Relaxed surfaces of La3YTi2O10 (Pm)

Miller indices refer to the conventional cell with roughly a = 6.2 Å, b = 3.8 Å, c = 10.1 Å, beta = 92.5°. A slab's termination, or an adsorbate's site, needn't be the most stable one. Unless it was free, the lattice is the bulk crystal's, which may come from another functional.

A (001) slab (6 La, 20 O, 4 Ti and 2 Y atoms), relaxed in r2SCAN with the first 15 atoms held:
32
Lattice="3.85 0 0 0 6.1788 0 0 0 33.7876" pbc="T T F"
Y 0 1.814 12.057
O 1.925 0.867 12.846
O 0 3.864 12.931
O 0 1.378 14.459
Ti 1.925 0.935 14.717
O 1.925 5.407 15.261
La 0 3.796 15.36
O 1.925 2.423 15.932
O 0 3.723 17.856
O 0 0.708 18.305
La 1.925 2.34 18.451
Ti 0 5.268 19.03
O 1.925 4.787 19.286
O 1.925 2.192 20.837
O 0 5.557 20.899
O 0 4.077 7.996
O 0 1.138 8.207
La 1.925 2.811 8.47
Ti 0 5.707 8.974
O 1.925 5.278 9.27
O 1.925 2.664 10.795
O 0 6.053 10.868
La 1.925 4.872 11.727
La 1.925 4.378 21.763
Y 0 1.315 22.096
O 1.925 0.365 22.886
O 0 3.388 22.988
O 0 0.898 24.482
Ti 1.925 0.491 24.771
La 0 3.313 25.314
O 1.925 4.981 25.402
O 1.925 2.057 25.839
